Relaxed structures: Fm-3m VH2(111) on Pm-3m ScPd3(100)

15 cells of VH2(111) on 7 of ScPd3(100), with [01-1] along [012]; the film is strained by +0.4% and −3.4% in the plane and +0.8% along its normal. The learned potential PET-MAD placed the film on the substrate, for up to three pairs of terminations. DFT then relaxed up to 6 Å on each side of the interface, with the rest of the substrate held and the rest of the film rigid, and the same atoms of each slab alone.

The interface (120 H, 63 Pd, 21 Sc and 60 V atoms), relaxed in r2SCAN+rVV10:
264
Lattice="3.9657 7.9315 0 -11.8972 3.9657 0 0 0 33.6" pbc="T T F"
Sc 0 0 6.699
Pd -1.988 1.98 6.704
Sc -7.931 3.966 6.699
Sc -3.965 3.966 6.699
Sc 0 3.966 6.699
Pd -9.92 5.946 6.704
Pd -5.954 5.946 6.704
Pd -1.988 5.946 6.704
Pd 1.978 5.946 6.704
Sc -7.931 7.931 6.699
Sc -3.965 7.931 6.699
Sc 0 7.931 6.699
Pd -5.954 9.912 6.704
Pd -1.988 9.912 6.704
Pd -3.967 1.981 8.62
Pd -0.001 1.98 8.62
Pd -9.915 3.965 8.62
Pd -5.949 3.965 8.62
Pd -1.983 3.965 8.62
Pd 1.983 3.965 8.62
Pd -7.933 5.946 8.62
Pd -3.967 5.946 8.62
Pd -0.001 5.946 8.62
Pd -5.949 7.931 8.62
Pd -1.983 7.931 8.62
Pd 1.983 7.931 8.62
Pd -7.933 9.912 8.62
Pd -3.967 9.912 8.62
Pd -5.949 1.984 10.612
Pd -1.984 1.984 10.612
Sc -7.932 3.964 10.634
Sc -3.966 3.964 10.634
Sc 0 3.964 10.634
Pd -9.915 5.95 10.612
Pd -5.949 5.95 10.612
Pd -1.984 5.95 10.612
Pd 1.982 5.95 10.612
Sc -7.932 7.93 10.634
Sc -3.966 7.93 10.634
Sc 0 7.93 10.634
Sc 3.966 7.93 10.634
Pd -5.949 9.915 10.612
Pd -3.972 1.982 12.582
Pd -0.006 1.969 12.6
Pd -1.992 3.949 12.592
Pd -9.905 3.98 12.596
Pd -5.952 3.973 12.597
Pd 1.976 3.955 12.582
Pd -3.978 5.949 12.582
Pd -0.01 5.939 12.578
Pd -7.928 5.955 12.589
Pd -5.937 7.943 12.584
Pd -1.985 7.939 12.58
Pd 1.973 7.935 12.582
Pd -7.924 9.926 12.592
Pd -3.953 9.929 12.589
Sc -0.034 3.925 14.532
Sc -3.987 3.964 14.539
Pd -2.005 5.95 14.519
Pd 1.954 5.951 14.515
Sc -3.927 7.949 14.531
Sc -0.021 7.92 14.544
Sc -7.935 7.958 14.495
Pd -5.896 9.945 14.544
Sc -0.004 0.007 14.552
Pd -2.03 1.947 14.59
Pd -5.926 1.986 14.576
Sc -7.9 3.992 14.565
Pd -9.895 5.947 14.584
Pd -5.959 5.981 14.569
Pd -0.001 1.935 16.518
Pd -2.026 3.954 16.494
Pd 1.956 4.021 16.479
Pd -3.958 5.941 16.49
Pd -0.051 5.877 16.468
Pd 1.915 7.867 16.542
Pd -5.912 7.998 16.468
Pd -7.932 9.928 16.45
Pd -4.057 2.004 16.63
Pd -9.831 3.94 16.558
Pd -5.986 4.054 16.604
Pd -7.938 6.088 16.592
Pd -1.95 7.836 16.561
Pd -3.853 9.891 16.597
H -3.025 1.309 18.077
H -7.613 3.315 18.079
H -4.658 3.623 18.089
H -9.14 5.723 18.1
H -6.314 5.962 18.128
H -0.383 6.626 18.118
H 2.565 6.908 18.085
H -4.997 8.644 18.073
H -2.038 8.871 18.088
H -6.6 11.066 18.102
H -1.731 3.965 18.238
H 1.19 4.207 18.154
H -3.413 6.32 18.18
H -7.843 8.414 18.179
H -0.16 1.6 18.266
V -6.057 2.614 18.826
V -1.83 5.692 18.809
V 1.174 5.911 18.844
V -3.119 2.987 18.922
V -0.212 3.298 18.945
V -7.644 4.977 18.934
V -4.791 5.295 18.913
V -9.207 7.4 18.913
V -6.364 7.648 18.926
V -3.482 7.986 18.916
V -0.472 8.263 18.911
V -5.091 10.335 18.876
V -1.537 0.647 18.971
V -10.554 4.833 18.954
V -7.917 10.093 18.978
H -4.522 2.01 19.523
H -1.597 2.32 19.536
H -9.055 4.061 19.534
H -6.128 4.279 19.534
H -3.198 4.687 19.487
H -0.278 4.999 19.47
H -10.609 6.501 19.53
H -4.829 6.981 19.521
H -1.9 7.328 19.501
H 1.051 7.569 19.516
H -9.287 9.095 19.533
H -6.409 9.341 19.54
H -3.52 9.668 19.503
H -7.965 11.787 19.546
H -7.721 6.67 19.555
H -1.833 5.613 20.647
H -6.069 2.657 20.673
H -3.15 2.961 20.723
H -0.241 3.233 20.724
H -10.561 4.8 20.746
H -7.657 5.032 20.732
H -4.75 5.315 20.717
H 1.087 5.878 20.679
H -9.233 7.439 20.725
H -6.344 7.686 20.736
H -3.439 7.96 20.7
H -0.507 8.24 20.703
H -5.024 10.335 20.7
H -1.558 0.589 20.76
H -7.915 10.086 20.765
V -3.22 4.641 21.341
V -0.311 4.915 21.326
V -1.905 7.279 21.33
V -3.496 9.638 21.339
V -4.547 1.984 21.355
V -1.632 2.269 21.375
V -9.047 4.081 21.367
V -6.136 4.336 21.355
V -10.621 6.485 21.367
V -7.725 6.719 21.376
V -4.823 6.993 21.355
V 1.011 7.547 21.355
V -9.306 9.121 21.368
V -6.399 9.369 21.375
V -7.978 11.765 21.386
H -3.028 1.294 21.984
H -0.118 1.556 21.984
H -7.527 3.379 21.978
H -4.606 3.665 21.979
H -1.7 3.954 21.973
H 1.191 4.201 21.977
H -9.118 5.761 21.987
H -6.203 6.019 21.984
H -3.291 6.315 21.971
H -0.389 6.585 21.968
H 2.518 6.836 21.985
H -7.795 8.407 21.988
H -4.877 8.673 21.981
H -1.977 8.95 21.977
H -6.465 11.05 21.987
H -4.561 1.976 23.167
H -1.652 2.241 23.167
H -9.055 4.091 23.167
H -6.147 4.356 23.167
H -3.239 4.62 23.167
H -0.331 4.884 23.167
H -10.641 6.471 23.167
H -7.733 6.735 23.167
H -4.825 6.999 23.167
H -1.917 7.264 23.167
H 0.991 7.528 23.167
H -9.32 9.115 23.167
H -6.411 9.379 23.167
H -3.503 9.643 23.167
H -7.998 11.758 23.167
V -3.043 1.277 23.787
V -0.135 1.541 23.787
V -7.537 3.392 23.787
V -4.629 3.656 23.787
V -1.721 3.921 23.787
V 1.187 4.185 23.787
V -9.124 5.771 23.787
V -6.215 6.036 23.787
V -3.307 6.3 23.787
V -0.399 6.565 23.787
V 2.509 6.829 23.787
V -7.802 8.415 23.787
V -4.894 8.68 23.787
V -1.985 8.944 23.787
V -6.48 11.059 23.787
H -1.521 0.575 24.418
H -6.016 2.69 24.418
H -3.107 2.955 24.418
H -0.199 3.219 24.418
H -10.51 4.806 24.418
H -7.602 5.07 24.418
H -4.694 5.334 24.418
H -1.786 5.599 24.418
H 1.123 5.863 24.418
H -9.188 7.449 24.418
H -6.28 7.714 24.418
H -3.372 7.978 24.418
H -0.464 8.242 24.418
H -7.866 10.093 24.418
H -4.958 10.357 24.418
H -3.041 1.271 25.604
H -0.133 1.535 25.604
H -7.536 3.386 25.604
H -4.627 3.65 25.604
H -1.719 3.915 25.604
H 1.189 4.179 25.604
H -9.122 5.765 25.604
H -6.214 6.03 25.604
H -3.305 6.294 25.604
H -0.397 6.559 25.604
H 2.511 6.823 25.604
H -7.8 8.409 25.604
H -4.892 8.674 25.604
H -1.984 8.938 25.604
H -6.478 11.053 25.604
V -1.513 0.573 26.165
V -6.008 2.688 26.165
V -3.1 2.952 26.165
V -0.191 3.216 26.165
V -10.502 4.803 26.165
V -7.594 5.067 26.165
V -4.686 5.331 26.165
V -1.778 5.596 26.165
V 1.13 5.86 26.165
V -9.181 7.446 26.165
V -6.272 7.711 26.165
V -3.364 7.975 26.165
V -0.456 8.24 26.165
V -7.859 10.09 26.165
V -4.95 10.355 26.165
H -4.502 1.982 26.965
H -1.594 2.247 26.965
H -8.997 4.097 26.965
H -6.089 4.362 26.965
H -3.18 4.626 26.965
H -0.272 4.891 26.965
H -10.583 6.477 26.965
H -7.675 6.741 26.965
H -4.767 7.006 26.965
H -1.858 7.27 26.965
H 1.05 7.534 26.965
H -9.261 9.121 26.965
H -6.353 9.385 26.965
H -3.445 9.649 26.965
H -7.939 11.764 26.965

The strained slab of Fm-3m VH2(111) alone (120 H and 60 V atoms), relaxed in r2SCAN+rVV10:
180
Lattice="3.9657 7.9315 0 -11.8972 3.9657 0 0 0 22.4" pbc="T T F"
H -3.078 1.297 6.735
H -0.17 1.562 6.735
H -7.573 3.412 6.735
H -4.664 3.677 6.735
H -1.756 3.941 6.735
H 1.152 4.205 6.735
H -9.159 5.792 6.735
H -6.251 6.056 6.735
H -3.343 6.321 6.735
H -0.434 6.585 6.735
H 2.474 6.849 6.735
H -7.837 8.436 6.735
H -4.929 8.7 6.735
H -2.021 8.964 6.735
H -6.515 11.079 6.735
V -1.565 0.595 7.582
V -6.059 2.711 7.582
V -3.151 2.975 7.582
V -0.244 3.239 7.582
V -10.554 4.826 7.582
V -7.646 5.09 7.582
V -4.738 5.355 7.582
V -1.83 5.619 7.582
V 1.079 5.883 7.582
V -9.233 7.469 7.582
V -6.324 7.734 7.582
V -3.416 7.998 7.582
V -0.508 8.262 7.582
V -7.91 10.113 7.582
V -5.002 10.378 7.582
H -4.535 2.011 8.147
H -1.627 2.275 8.147
H -9.029 4.126 8.146
H -6.121 4.391 8.147
H -3.213 4.655 8.147
H -0.305 4.919 8.147
H -10.616 6.505 8.147
H -7.707 6.77 8.146
H -4.799 7.035 8.146
H -1.891 7.299 8.147
H 1.017 7.563 8.147
H -9.294 9.149 8.147
H -6.385 9.414 8.147
H -3.477 9.678 8.147
H -7.971 11.793 8.147
H -1.57 0.588 9.339
H -6.065 2.703 9.339
H -3.157 2.967 9.339
H -0.248 3.231 9.339
H -10.559 4.818 9.339
H -7.651 5.082 9.339
H -4.743 5.347 9.339
H -1.835 5.611 9.339
H 1.074 5.875 9.339
H -9.237 7.462 9.339
H -6.329 7.726 9.339
H -3.421 7.99 9.339
H -0.513 8.255 9.339
H -7.915 10.105 9.339
H -5.007 10.37 9.339
V -4.544 2.004 9.975
V -1.635 2.268 9.975
V -9.038 4.119 9.975
V -6.13 4.383 9.975
V -3.222 4.648 9.975
V -0.314 4.912 9.975
V -10.624 6.498 9.975
V -7.716 6.763 9.975
V -4.808 7.027 9.975
V -1.9 7.292 9.975
V 1.008 7.556 9.975
V -9.303 9.142 9.975
V -6.394 9.406 9.975
V -3.486 9.671 9.975
V -7.981 11.786 9.975
H -3.028 1.304 10.603
H -0.12 1.568 10.603
H -7.522 3.419 10.603
H -4.614 3.684 10.603
H -1.706 3.948 10.603
H 1.202 4.212 10.603
H -9.108 5.798 10.603
H -6.2 6.063 10.603
H -3.292 6.327 10.603
H -0.384 6.591 10.603
H 2.524 6.856 10.603
H -7.787 8.442 10.603
H -4.878 8.707 10.603
H -1.97 8.971 10.603
H -6.465 11.086 10.603
H -4.555 1.996 11.792
H -1.647 2.26 11.792
H 1.262 2.525 11.792
H -9.049 4.111 11.792
H -6.141 4.375 11.792
H -3.233 4.64 11.792
H -0.325 4.904 11.792
H 2.584 5.168 11.792
H -7.727 6.755 11.792
H -4.819 7.019 11.792
H -1.911 7.283 11.792
H 0.997 7.548 11.792
H 3.905 7.812 11.792
H -6.406 9.399 11.792
H -3.497 9.663 11.792
V -3.037 1.297 12.412
V -0.129 1.561 12.412
V -7.532 3.412 12.412
V -4.623 3.676 12.412
V -1.715 3.941 12.412
V 1.193 4.205 12.412
V -9.118 5.791 12.412
V -6.21 6.056 12.412
V -3.301 6.32 12.412
V -0.393 6.584 12.412
V 2.515 6.849 12.412
V -7.796 8.435 12.412
V -4.888 8.699 12.412
V -1.98 8.964 12.412
V -6.474 11.079 12.412
H -1.515 0.595 13.043
H -6.01 2.71 13.043
H -3.102 2.974 13.043
H -0.193 3.239 13.043
H -10.504 4.825 13.043
H -7.596 5.09 13.043
H -4.688 5.354 13.043
H -1.78 5.618 13.043
H 1.129 5.883 13.043
H -9.182 7.469 13.043
H -6.274 7.733 13.043
H -3.366 7.998 13.043
H -0.458 8.262 13.043
H -7.861 10.113 13.043
H -4.952 10.377 13.043
H -3.035 1.291 14.229
H -0.127 1.555 14.229
H -7.53 3.406 14.229
H -4.622 3.67 14.229
H -1.713 3.934 14.229
H 1.195 4.199 14.229
H -9.116 5.785 14.229
H -6.208 6.05 14.229
H -3.3 6.314 14.229
H -0.391 6.578 14.229
H 2.517 6.843 14.229
H -7.794 8.429 14.229
H -4.886 8.693 14.229
H -1.978 8.958 14.229
H -6.472 11.073 14.229
V -1.508 0.592 14.79
V -6.002 2.707 14.79
V -3.094 2.972 14.79
V -0.186 3.236 14.79
V -10.497 4.822 14.79
V -7.588 5.087 14.79
V -4.68 5.351 14.79
V -1.772 5.615 14.79
V 1.136 5.88 14.79
V -9.175 7.466 14.79
V -6.267 7.731 14.79
V -3.358 7.995 14.79
V -0.45 8.259 14.79
V -7.853 10.11 14.79
V -4.945 10.374 14.79
H -4.496 2.002 15.59
H -1.588 2.266 15.59
H -8.991 4.117 15.59
H -6.083 4.381 15.59
H -3.175 4.646 15.59
H -0.266 4.91 15.59
H -10.577 6.497 15.59
H -7.669 6.761 15.59
H -4.761 7.025 15.59
H -1.853 7.29 15.59
H 1.056 7.554 15.59
H -9.255 9.14 15.59
H -6.347 9.405 15.59
H -3.439 9.669 15.59
H -7.933 11.784 15.59

The interface (120 H, 63 Pd, 21 Sc and 60 V atoms), relaxed in r2SCAN+rVV10:
264
Lattice="3.9657 7.9315 0 -11.8972 3.9657 0 0 0 33.6" pbc="T T F"
Pd -3.967 1.983 6.637
Pd -0.001 1.983 6.637
Pd -9.917 3.967 6.637
Pd -5.951 3.967 6.637
Pd -1.985 3.967 6.637
Pd 1.981 3.967 6.637
Pd -7.933 5.949 6.637
Pd -3.967 5.949 6.637
Pd -0.001 5.949 6.637
Pd -5.951 7.932 6.637
Pd -1.985 7.932 6.637
Pd 1.981 7.932 6.637
Pd -7.933 9.915 6.637
Pd -3.967 9.915 6.637
Sc 0 0.001 8.493
Sc -7.931 3.967 8.493
Sc -3.965 3.966 8.493
Sc 0 3.966 8.493
Sc -7.931 7.932 8.493
Sc -3.965 7.932 8.493
Sc 0 7.932 8.493
Pd -5.95 1.985 8.566
Pd -1.984 1.985 8.566
Pd -9.915 5.95 8.566
Pd -5.95 5.95 8.566
Pd -1.984 5.95 8.566
Pd 1.982 5.95 8.566
Pd -5.95 9.916 8.566
Pd -3.966 1.983 10.526
Pd 0 1.983 10.526
Pd -9.916 3.966 10.526
Pd -5.95 3.966 10.526
Pd -1.984 3.966 10.526
Pd 1.982 3.966 10.526
Pd -7.932 5.949 10.526
Pd -3.966 5.949 10.526
Pd 0 5.949 10.526
Pd -5.95 7.932 10.526
Pd -1.984 7.932 10.526
Pd 1.982 7.932 10.526
Pd -7.932 9.915 10.526
Pd -3.966 9.915 10.526
Sc -7.934 3.956 12.434
Sc -3.961 3.975 12.431
Sc -0.002 3.97 12.423
Sc -7.934 7.925 12.427
Sc -3.963 7.942 12.439
Sc 0.006 7.943 12.438
Sc 3.957 7.919 12.434
Pd -5.941 1.984 12.511
Pd -1.996 1.976 12.499
Pd -9.918 5.927 12.491
Pd -5.946 5.949 12.498
Pd -1.976 5.979 12.5
Pd 1.985 5.956 12.497
Pd -5.953 9.91 12.511
Pd -0.005 1.956 14.433
Pd -1.954 3.987 14.448
Pd 1.952 3.954 14.448
Pd -3.947 2.022 14.511
Pd -9.94 3.92 14.497
Pd -5.944 3.973 14.454
Pd -7.976 5.934 14.46
Pd -3.917 5.977 14.474
Pd 0.006 5.979 14.465
Pd -5.949 7.923 14.456
Pd 1.973 7.926 14.502
Pd -1.948 7.982 14.52
Pd -7.961 9.875 14.499
Pd -3.958 9.915 14.51
Sc -8.001 3.986 16.31
Sc 0.004 3.97 16.284
Sc -3.872 4.054 16.313
Sc -8.034 7.856 16.311
Sc -3.879 7.938 16.333
Sc -7.946 11.819 16.3
Pd -5.952 5.952 16.369
Sc 0.018 8.036 16.364
Pd -1.901 1.999 16.471
Pd -10.022 5.904 16.488
Pd 1.897 5.939 16.54
Pd -1.873 5.968 16.527
Pd -5.975 9.757 16.51
Pd -5.915 2.196 16.587
H -1.667 7.151 18.013
H -4.32 1.783 18.128
H -5.867 4.246 18.128
H 1.227 7.466 18.144
H -8.938 9.071 18.089
H -3.235 9.493 18.1
H -1.403 2.17 18.173
H -0.054 4.741 18.23
H -10.306 6.445 18.163
H -7.418 6.827 18.178
H -4.553 7.024 18.175
H -6.108 9.384 18.237
H -8.652 4.057 18.276
H -3.138 4.465 18.254
H -7.729 11.745 18.314
V 0.147 1.568 18.925
V -1.529 3.838 18.892
V 1.555 4.127 18.898
V -5.935 5.966 18.893
V -3.106 6.204 18.948
V -0.151 6.459 18.891
V -1.734 8.76 18.943
V -2.775 1.189 18.975
V -7.189 3.269 19.003
V -4.476 3.462 19.03
V -8.759 5.765 18.956
V 2.748 6.776 18.988
V -7.46 8.47 19.046
V -4.639 8.665 19.023
V -6.151 11.066 18.959
H 0.08 3.234 19.527
H -1.551 5.511 19.539
H -1.221 0.546 19.57
H -5.773 2.468 19.617
H -2.876 2.858 19.572
H -10.198 4.822 19.553
H -7.28 4.987 19.58
H -4.465 5.205 19.581
H 1.38 5.788 19.555
H -8.842 7.436 19.582
H -5.989 7.644 19.58
H -3.133 7.875 19.596
H -0.192 8.125 19.583
H -7.572 10.141 19.582
H -4.66 10.325 19.592
H 0.149 1.478 20.734
H -1.461 3.847 20.712
H 1.463 4.129 20.719
H -0.132 6.47 20.722
H -2.776 1.192 20.777
H -7.269 3.326 20.8
H -4.355 3.574 20.81
H -8.834 5.718 20.759
H -5.942 5.973 20.76
H -3.05 6.208 20.756
H 2.791 6.774 20.778
H -7.526 8.359 20.819
H -4.612 8.606 20.808
H -1.716 8.836 20.767
H -6.198 11.023 20.764
V 0.071 3.16 21.345
V -1.245 0.517 21.404
V -5.749 2.608 21.397
V -2.828 2.876 21.4
V -10.226 4.762 21.406
V -7.326 5.011 21.42
V -4.434 5.258 21.415
V -1.524 5.519 21.379
V 1.401 5.805 21.386
V -8.924 7.39 21.393
V -6.008 7.641 21.417
V -3.1 7.884 21.415
V -0.195 8.147 21.399
V -7.581 10.046 21.41
V -4.696 10.291 21.41
H -4.225 1.906 22.026
H -1.305 2.196 22.02
H -8.721 4.043 22.029
H -5.818 4.288 22.032
H -2.907 4.558 22.024
H 0.003 4.831 22.007
H -10.32 6.435 22.02
H -7.41 6.69 22.03
H -4.494 6.935 22.032
H -1.582 7.185 22.028
H 1.331 7.474 22.029
H -8.984 9.072 22.026
H -6.08 9.323 22.033
H -3.177 9.575 22.026
H -7.655 11.725 22.024
H -1.264 0.501 23.214
H -5.759 2.616 23.214
H -2.85 2.88 23.214
H 0.058 3.145 23.214
H -10.253 4.731 23.214
H -7.345 4.995 23.214
H -4.437 5.26 23.214
H -1.528 5.524 23.214
H 1.38 5.789 23.214
H -8.931 7.375 23.214
H -6.023 7.639 23.214
H -3.115 7.904 23.214
H -0.206 8.168 23.214
H -7.609 10.019 23.214
H -4.701 10.283 23.214
V -4.241 1.917 23.834
V -1.332 2.181 23.834
V -8.735 4.032 23.834
V -5.827 4.296 23.834
V -2.919 4.561 23.834
V -0.01 4.825 23.834
V -10.321 6.411 23.834
V -7.413 6.676 23.834
V -4.505 6.94 23.834
V -1.597 7.204 23.834
V 1.311 7.469 23.834
V -8.999 9.055 23.834
V -6.091 9.319 23.834
V -3.183 9.584 23.834
V -7.678 11.699 23.834
H -2.719 1.215 24.465
H 0.189 1.479 24.465
H -7.214 3.33 24.465
H -4.305 3.595 24.465
H -1.397 3.859 24.465
H 1.511 4.123 24.465
H -8.8 5.71 24.465
H -5.892 5.974 24.465
H -2.983 6.238 24.465
H -0.075 6.503 24.465
H 2.833 6.767 24.465
H -7.478 8.354 24.465
H -4.57 8.618 24.465
H -1.661 8.882 24.465
H -6.156 10.997 24.465
H -4.239 1.911 25.651
H -1.331 2.175 25.651
H -8.733 4.026 25.651
H -5.825 4.29 25.651
H -2.917 4.554 25.651
H -0.009 4.819 25.651
H -10.32 6.405 25.651
H -7.412 6.67 25.651
H -4.503 6.934 25.651
H -1.595 7.198 25.651
H 1.313 7.463 25.651
H -8.998 9.049 25.651
H -6.09 9.313 25.651
H -3.181 9.578 25.651
H -7.676 11.693 25.651
V -2.711 1.212 26.212
V 0.197 1.477 26.212
V -7.206 3.327 26.212
V -4.298 3.592 26.212
V -1.389 3.856 26.212
V 1.519 4.12 26.212
V -8.792 5.707 26.212
V -5.884 5.971 26.212
V -2.976 6.236 26.212
V -0.067 6.5 26.212
V 2.841 6.764 26.212
V -7.47 8.351 26.212
V -4.562 8.615 26.212
V -1.654 8.879 26.212
V -6.148 10.994 26.212
H -1.206 0.507 27.012
H -5.7 2.622 27.012
H -2.792 2.886 27.012
H 0.116 3.151 27.012
H -10.195 4.737 27.012
H -7.286 5.002 27.012
H -4.378 5.266 27.012
H -1.47 5.53 27.012
H 1.438 5.795 27.012
H -8.873 7.381 27.012
H -5.964 7.645 27.012
H -3.056 7.91 27.012
H -0.148 8.174 27.012
H -7.551 10.025 27.012
H -4.643 10.289 27.012
